Relaxed structures: Fm-3m K2O(110) on I-42m Cu2CdGeTe4(001)

4 cells of K2O(110) on 3 of Cu2CdGeTe4(001), with [1-10] along [110]; the film is strained by +3.1% and −2.8% in the plane and +0.5% along its normal. The learned potential PET-MAD placed the film on the substrate, for up to three pairs of terminations. DFT then relaxed up to 6 Å on each side of the interface, with the rest of the substrate held and the rest of the film rigid, and the same atoms of each slab alone.

The interface (12 Cd, 24 Cu, 12 Ge, 72 K, 36 O and 48 Te atoms), relaxed in r2SCAN+rVV10:
204
Lattice="6.1527 6.1527 0 -12.3054 6.1527 0 0 0 56" pbc="T T F"
Cu -9.226 6.184 6.936
Cu -3.073 6.184 6.936
Cu 3.08 6.184 6.936
Te -1.225 1.585 6.976
Te -4.889 4.595 6.978
Te 1.264 4.595 6.978
Te -7.378 7.737 6.976
Te -1.225 7.737 6.976
Te -4.889 10.747 6.978
Cd -3.078 3.067 8.551
Cd -9.231 9.22 8.551
Cd -3.078 9.22 8.551
Ge -6.156 6.15 8.667
Ge -0.003 6.15 8.667
Ge 6.15 6.15 8.667
Te -7.631 4.692 10.274
Te -1.478 4.692 10.274
Te 4.674 4.692 10.274
Te -10.835 7.609 10.277
Te -4.682 7.609 10.277
Te 1.471 7.609 10.277
Cu -6.153 3.076 11.609
Cu 0 3.076 11.609
Cu -9.229 6.153 11.609
Cu -3.076 6.153 11.609
Cu 3.076 6.153 11.609
Cu -6.153 9.229 11.609
Te -1.626 1.626 12.95
Te -4.527 4.527 12.95
Te 1.626 4.527 12.95
Te -7.779 7.779 12.95
Te -1.626 7.779 12.95
Te -4.527 10.679 12.95
Cd 0 0 14.593
Ge -3.076 3.076 14.593
Ge 3.076 3.076 14.593
Cd -6.153 6.153 14.593
Cd 0 6.153 14.593
Ge -3.076 9.229 14.593
Te 1.626 1.626 16.238
Te -7.779 4.527 16.238
Te -1.626 4.527 16.238
Te 4.527 4.527 16.238
Te -4.527 7.779 16.238
Te 1.626 7.779 16.238
Cu -6.153 3.076 17.578
Cu 0 3.076 17.578
Cu -9.229 6.153 17.578
Cu -3.076 6.153 17.578
Cu 3.076 6.153 17.578
Cu -6.153 9.229 17.578
Te -1.45 1.45 18.919
Te -4.702 4.702 18.919
Te 1.45 4.702 18.919
Te -7.603 7.603 18.919
Te -1.45 7.603 18.919
Te -4.702 10.855 18.919
Ge 0 0 20.562
Cd -3.076 3.076 20.562
Cd 3.076 3.076 20.562
Ge -6.153 6.153 20.562
Ge 0 6.153 20.562
Cd -3.076 9.229 20.562
Te 1.45 1.45 22.206
Te -7.603 4.702 22.206
Te -1.45 4.702 22.206
Te 4.702 4.702 22.206
Te -4.702 7.603 22.206
Te 1.45 7.603 22.206
Cu -6.153 3.076 23.547
Cu 0 3.076 23.547
Cu -9.229 6.153 23.547
Cu -3.076 6.153 23.547
Cu 3.076 6.153 23.547
Cu -6.153 9.229 23.547
Te -7.665 7.702 24.843
Te -4.518 10.657 24.785
Te -1.648 1.629 24.918
Te 1.582 4.576 24.907
Te -1.634 7.769 24.903
Te -4.549 4.576 24.954
Cd -12.193 6.169 26.435
Ge -9.195 9.172 26.352
Ge -3.444 8.937 26.503
Ge -3.131 3.062 26.606
Cd -0.118 6.139 26.627
Cd -6.144 6.122 26.746
Te -8.233 4.584 27.894
Te -7.749 10.619 28.029
Te -10.507 7.762 28.07
Te 1.364 7.961 28.332
Cu -5.962 8.941 28.299
Te -1.574 4.358 28.384
Te -4.246 7.306 28.863
Cu -6.62 3.317 29.343
Cu 0.051 2.806 29.492
K 1.432 5.261 30.583
K -6.978 6.338 30.686
K -6.098 11.844 30.826
K -4.247 4.195 30.875
O -4.255 6.834 30.891
K -1.377 7.056 30.859
K -3.458 9.784 30.895
K -2.268 1.671 30.987
K -9 8.968 30.967
O 0.504 2.197 31.169
O -6.954 3.652 31.174
O 3.722 5.337 31.564
K -0.553 3.521 33.086
O -0.266 6.159 33.146
O -7.85 7.563 33.101
K -5.241 8.034 33.065
O -4.683 10.679 33.128
O -3.244 3.099 33.202
K -10.558 7.212 33.162
K 0.286 8.746 33.232
K -8.14 4.91 33.291
K -2.912 5.733 33.264
K 2.47 6.48 33.435
K -7.39 10.295 33.391
K -2.039 1.918 35.437
O -4.023 6.876 35.436
K -3.65 9.554 35.437
O 0.624 2.255 35.498
O -7.084 3.805 35.516
K -4.404 4.166 35.487
K 0.948 4.91 35.486
K -6.69 6.514 35.465
K -1.318 7.278 35.464
K -9.031 8.772 35.455
K -5.914 11.901 35.487
O 3.681 5.325 35.587
O -3.242 3.026 37.73
K -0.546 3.411 37.728
K -8.237 4.949 37.728
K -2.86 5.724 37.728
O -0.165 6.102 37.73
K 2.53 6.487 37.728
K -10.551 7.262 37.728
O -7.856 7.64 37.73
K -5.161 8.026 37.728
K 0.217 8.8 37.728
K -7.474 10.338 37.728
O -4.78 10.717 37.73
K -2.091 1.879 39.979
O 0.604 2.257 39.98
O -7.087 3.795 39.98
K -4.392 4.18 39.978
K 0.986 4.955 39.979
O 3.68 5.333 39.98
K -6.705 6.493 39.979
O -4.011 6.871 39.98
K -1.315 7.257 39.978
K -9.006 8.795 39.978
K -3.629 9.569 39.979
K -5.93 11.871 39.978
O -3.242 3.026 42.231
K -0.546 3.411 42.229
K -8.237 4.949 42.229
K -2.86 5.724 42.23
O -0.165 6.102 42.231
K 2.53 6.487 42.229
K -10.551 7.262 42.23
O -7.856 7.64 42.231
K -5.161 8.026 42.229
K 0.217 8.8 42.23
K -7.474 10.338 42.23
O -4.78 10.717 42.231
K -2.091 1.879 44.481
O 0.604 2.257 44.482
O -7.087 3.795 44.482
K -4.392 4.18 44.48
K 0.986 4.955 44.481
O 3.68 5.333 44.482
K -6.705 6.493 44.481
O -4.011 6.871 44.482
K -1.315 7.257 44.48
K -9.006 8.795 44.48
K -3.629 9.569 44.481
K -5.93 11.871 44.48
K -0.555 3.42 46.727
K -8.246 4.958 46.727
K -2.851 5.716 46.723
K 2.521 6.496 46.727
K -10.542 7.254 46.723
K -5.17 8.034 46.727
K 0.225 8.792 46.723
K -7.466 10.33 46.723
O -3.242 3.027 46.86
O -0.166 6.104 46.86
O -7.857 7.642 46.86
O -4.781 10.718 46.86
O 0.601 2.252 48.764
O -7.089 3.79 48.764
O 3.678 5.328 48.764
O -4.013 6.866 48.764
K -2.002 1.789 49.077
K -4.468 4.264 49.073
K 1.074 4.866 49.077
K -6.617 6.404 49.077
K -1.392 7.34 49.073
K -9.083 8.878 49.073
K -3.541 9.48 49.077
K -6.006 11.955 49.073

The strained slab of Fm-3m K2O(110) alone (72 K and 36 O atoms), relaxed in r2SCAN+rVV10:
108
Lattice="6.1527 6.1527 0 -12.3054 6.1527 0 0 0 32" pbc="T T F"
K -2.005 1.798 6.936
K -4.466 4.264 6.932
K 1.07 4.875 6.939
K -6.623 6.413 6.941
K -1.391 7.337 6.935
K -9.081 8.877 6.933
K -3.544 9.491 6.938
K -6.004 11.95 6.937
O 0.611 2.26 7.228
O -7.081 3.799 7.228
O 3.687 5.336 7.229
O -4.005 6.876 7.228
O -3.236 3.033 9.109
O -0.16 6.109 9.109
O -7.851 7.646 9.11
O -4.774 10.723 9.111
K -0.554 3.425 9.268
K -8.242 4.962 9.271
K -2.842 5.714 9.27
K 2.522 6.503 9.267
K -10.53 7.249 9.267
K -5.169 8.04 9.267
K 0.237 8.788 9.267
K -7.457 10.326 9.271
K -2.09 1.884 11.49
O 0.604 2.267 11.535
O -7.086 3.806 11.536
K -4.396 4.19 11.492
K 0.986 4.961 11.491
O 3.68 5.343 11.535
K -6.702 6.5 11.492
O -4.01 6.882 11.536
K -1.32 7.269 11.492
K -9.014 8.805 11.491
K -3.63 9.577 11.491
K -5.934 11.883 11.491
K -0.549 3.42 13.749
K -8.24 4.958 13.749
K 2.527 6.496 13.749
K -5.163 8.034 13.749
O -3.244 3.034 13.752
K -2.862 5.732 13.75
O -0.168 6.111 13.752
K -10.553 7.271 13.75
O -7.859 7.649 13.752
K 0.214 8.809 13.75
K -7.477 10.347 13.75
O -4.782 10.725 13.752
K -2.093 1.887 16.001
O 0.601 2.265 16.002
O -7.09 3.803 16.002
K -4.394 4.189 16
K 0.983 4.963 16.001
O 3.677 5.341 16.002
K -6.708 6.501 16.001
O -4.013 6.88 16.002
K -1.318 7.265 16
K -9.009 8.803 16
K -3.631 9.578 16.001
K -5.932 11.88 16
O -3.244 3.034 18.253
K -0.549 3.42 18.251
K -8.24 4.958 18.251
K -2.862 5.732 18.252
O -0.168 6.111 18.253
K 2.527 6.496 18.251
K -10.553 7.271 18.252
O -7.859 7.649 18.253
K -5.163 8.034 18.251
K 0.214 8.809 18.252
K -7.477 10.347 18.252
O -4.782 10.725 18.253
K -2.093 1.887 20.503
O 0.601 2.265 20.504
O -7.09 3.803 20.504
K -4.394 4.189 20.502
K 0.983 4.963 20.503
O 3.677 5.341 20.504
K -6.708 6.501 20.503
O -4.013 6.88 20.504
K -1.318 7.265 20.502
K -9.009 8.803 20.502
K -3.631 9.578 20.503
K -5.932 11.88 20.502
K -0.558 3.428 22.748
K -8.249 4.966 22.748
K -2.854 5.724 22.744
K 2.518 6.504 22.748
K -10.544 7.262 22.744
K -5.173 8.043 22.748
K 0.223 8.8 22.744
K -7.468 10.338 22.744
O -3.245 3.036 22.882
O -0.169 6.112 22.882
O -7.859 7.65 22.882
O -4.783 10.727 22.882
O 0.599 2.26 24.785
O -7.092 3.798 24.785
O 3.675 5.336 24.785
O -4.016 6.875 24.785
K -2.005 1.798 25.099
K -4.471 4.272 25.095
K 1.071 4.874 25.099
K -6.62 6.412 25.099
K -1.395 7.349 25.095
K -9.085 8.887 25.095
K -3.543 9.489 25.099
K -6.009 11.963 25.095
